Relaxed structures from a DFT study of In on Si's site next to Zn on Si's site in Si (Fd-3m)

They can include metastable forms, forms that only their symmetry keeps from distorting, and reference structures, such as a clean host or a free molecule. Many lattices were held, and may come from another functional. Learned potentials proposed many of the starting structures, and made any amorphous part.

A supercell with the defect (1 In, 214 Si and 1 Zn atoms, charge -1), relaxed in r2SCAN:
216
Lattice="16.3327 0 0 0 0 16.3327 0 -16.3327 0" pbc="T T T"
Si 6.126 -15.653 0.68
Si 11.593 -15.673 0.662
Si 0.861 -15.59 0.745
Si 14.312 -12.957 0.66
Si 3.441 -12.893 0.682
Si 8.858 -12.938 0.678
Si 0.684 -10.208 0.68
Si 6.14 -10.201 0.685
Si 11.578 -10.22 0.677
Si 3.406 -7.489 0.688
Si 8.84 -7.502 0.685
Si 14.293 -7.486 0.679
Si 0.693 -4.794 0.715
Si 6.129 -4.768 0.689
Si 11.53 -4.802 0.683
Si 3.438 -2.054 0.72
Si 8.846 -2.045 0.681
Si 14.216 -2.219 0.756
Si 4.773 -14.287 2.045
Si 10.229 -14.306 2.027
Si 15.689 -14.3 2.034
Si 2.051 -11.562 2.044
Si 7.498 -11.574 2.039
Si 12.946 -11.591 2.026
Si 10.214 -8.859 2.039
Si 4.771 -8.848 2.045
Si 15.654 -8.849 2.041
Si 7.488 -6.132 2.045
Si 12.927 -6.133 2.044
Si 10.201 -3.412 2.045
Si 7.49 -0.681 2.042
Si 12.93 -0.719 2.041
Si 2.042 -6.149 2.067
Si 15.653 -3.468 2.094
Si 4.792 -3.404 2.068
Si 2.111 -0.682 2.097
Si 8.858 -15.656 3.396
Si 14.309 -15.673 3.378
Si 3.443 -15.649 3.444
Si 0.69 -12.925 3.409
Si 6.135 -12.93 3.403
Si 11.579 -12.94 3.393
Si 3.408 -10.204 3.41
Si 8.852 -10.213 3.403
Si 14.294 -10.22 3.394
Si 0.682 -7.504 3.421
Si 6.124 -7.486 3.41
Si 11.569 -7.496 3.402
Si 3.406 -4.768 3.409
Si 8.843 -4.77 3.41
Si 14.288 -4.802 3.442
Si 11.558 -2.05 3.413
Si 0.684 -2.045 3.402
Si 6.144 -2.043 3.422
Si 12.944 -14.306 4.743
Si 2.051 -14.287 4.773
Si 7.497 -14.293 4.758
Si 4.771 -11.569 4.763
Si 10.216 -11.576 4.756
Si 15.658 -11.567 4.765
Si 2.047 -8.85 4.776
Si 12.932 -8.859 4.757
Si 7.489 -8.849 4.764
Si 15.653 -6.15 4.789
Si 4.764 -6.125 4.773
Si 10.209 -6.132 4.763
Si 2.044 -3.404 4.767
Si 7.491 -3.408 4.777
Si 12.926 -3.412 4.771
Si 4.79 -0.682 4.79
Si 10.204 -0.688 4.768
Si 15.659 -0.687 4.764
Si 0.683 -15.653 6.126
Si 11.575 -15.656 6.113
Si 6.141 -15.647 6.133
Si 3.408 -12.922 6.13
Si 8.852 -12.93 6.12
Si 14.294 -12.938 6.113
Si 0.684 -10.206 6.128
Si 6.125 -10.205 6.128
Si 11.569 -10.213 6.12
Si 3.401 -7.48 6.137
Si 8.844 -7.487 6.128
Si 14.286 -7.503 6.132
Si 0.68 -4.766 6.131
Si 6.118 -4.762 6.136
Si 11.561 -4.77 6.128
Si 3.404 -2.042 6.131
Si 8.843 -2.043 6.128
Si 14.291 -2.045 6.125
Si 4.77 -14.286 7.484
Si 10.213 -14.293 7.474
Si 15.653 -14.289 7.482
Si 2.047 -11.555 7.483
Si 7.488 -11.568 7.483
Si 12.932 -11.574 7.474
Si 4.764 -8.842 7.491
Si 10.207 -8.849 7.483
Si 15.652 -8.848 7.485
Si 2.041 -6.117 7.499
Si 7.481 -6.125 7.491
Si 12.926 -6.132 7.483
Si 4.757 -3.401 7.499
Si 10.194 -3.408 7.481
Si 15.652 -3.403 7.49
Si 2.042 -0.68 7.49
Si 7.488 -0.682 7.484
Si 12.929 -0.681 7.482
Si 14.292 -15.653 8.845
Si 3.407 -15.645 8.843
Si 8.838 -15.648 8.831
Si 0.683 -12.912 8.829
Si 6.124 -12.923 8.848
Si 11.568 -12.93 8.836
Si 8.844 -10.205 8.846
Si 14.287 -10.201 8.832
Si 0.675 -7.485 8.849
Si 11.562 -7.486 8.848
Si 14.283 -4.769 8.842
Si 6.126 -2.035 8.845
Si 11.549 -2.043 8.827
Si 3.4 -10.196 8.854
Si 6.116 -7.478 8.855
Si 8.835 -4.762 8.853
Si 3.387 -4.748 8.871
Si 0.676 -2.038 8.854
Si 2.042 -14.267 10.182
Si 7.487 -14.287 10.201
Si 12.927 -14.287 10.198
Si 4.763 -11.56 10.209
Si 10.208 -11.569 10.2
Si 15.654 -11.544 10.182
Si 2.04 -8.832 10.217
Si 7.481 -8.842 10.208
Si 12.927 -8.848 10.201
Si 4.753 -6.114 10.218
Si 10.199 -6.125 10.208
Si 15.647 -6.124 10.207
Si 2.026 -3.383 10.241
Si 7.472 -3.401 10.215
Si 12.903 -3.404 10.179
Si 4.77 -0.677 10.202
Si 10.182 -0.682 10.181
Si 15.649 -0.677 10.214
Si 0.696 -15.621 11.537
Si 11.528 -15.649 11.529
Si 14.29 -12.893 11.531
Si 14.252 -2.054 11.533
Si 6.128 -15.645 11.564
Si 3.406 -12.926 11.566
Si 8.842 -12.922 11.564
Si 0.68 -10.202 11.568
Si 6.117 -10.196 11.571
Si 11.561 -10.204 11.564
Si 3.385 -7.46 11.586
Si 8.835 -7.48 11.571
Si 14.283 -7.489 11.566
Si 11.563 -4.768 11.565
Si 0.634 -4.741 11.589
Si 6.101 -4.748 11.585
Si 3.391 -1.993 11.58
Si 8.84 -2.042 11.568
Si 4.789 -14.267 12.929
Si 10.199 -14.287 12.921
Si 15.657 -14.242 12.864
Si 2.044 -11.566 12.928
Si 7.488 -11.555 12.925
Si 12.928 -11.562 12.92
Si 10.195 -8.85 12.925
Si 4.755 -8.832 12.931
Si 15.652 -8.842 12.929
Si 2.022 -6.088 12.949
Si 7.472 -6.117 12.931
Si 12.905 -6.15 12.93
Si 4.73 -3.383 12.946
Si 10.205 -3.404 12.928
Si 15.552 -3.392 12.935
Si 7.481 -0.68 12.929
Si 12.876 -0.682 12.861
Si 2.046 -0.591 12.925
Zn 0.924 -2.28 14.047
Si 14.228 -15.591 14.111
Si 8.846 -15.653 14.288
Si 3.435 -15.621 14.276
Si 0.684 -12.933 14.288
Si 6.142 -12.913 14.289
Si 11.563 -12.925 14.282
Si 3.404 -10.202 14.292
Si 8.844 -10.206 14.288
Si 14.291 -10.208 14.288
Si 0.676 -7.478 14.296
Si 6.122 -7.484 14.297
Si 11.55 -7.504 14.289
Si 8.841 -4.766 14.292
Si 14.256 -4.794 14.278
Si 3.381 -4.74 14.338
Si 6.117 -2.038 14.296
Si 11.57 -2.045 14.288
Si 12.938 -14.301 15.615
Si 2.108 -14.241 15.648
Si 10.207 -11.567 15.646
Si 15.659 -11.569 15.645
Si 10.208 -0.687 15.645
Si 7.489 -14.29 15.651
Si 4.789 -11.544 15.65
Si 2.042 -8.842 15.652
Si 7.487 -8.847 15.652
Si 12.93 -8.849 15.65
Si 10.183 -6.15 15.651
Si 4.764 -6.123 15.657
Si 15.65 -6.116 15.654
Si 12.878 -3.468 15.651
Si 7.482 -3.403 15.653
Si 4.758 -0.677 15.655
In 15.608 -0.648 15.698
Si 2.036 -3.391 15.752
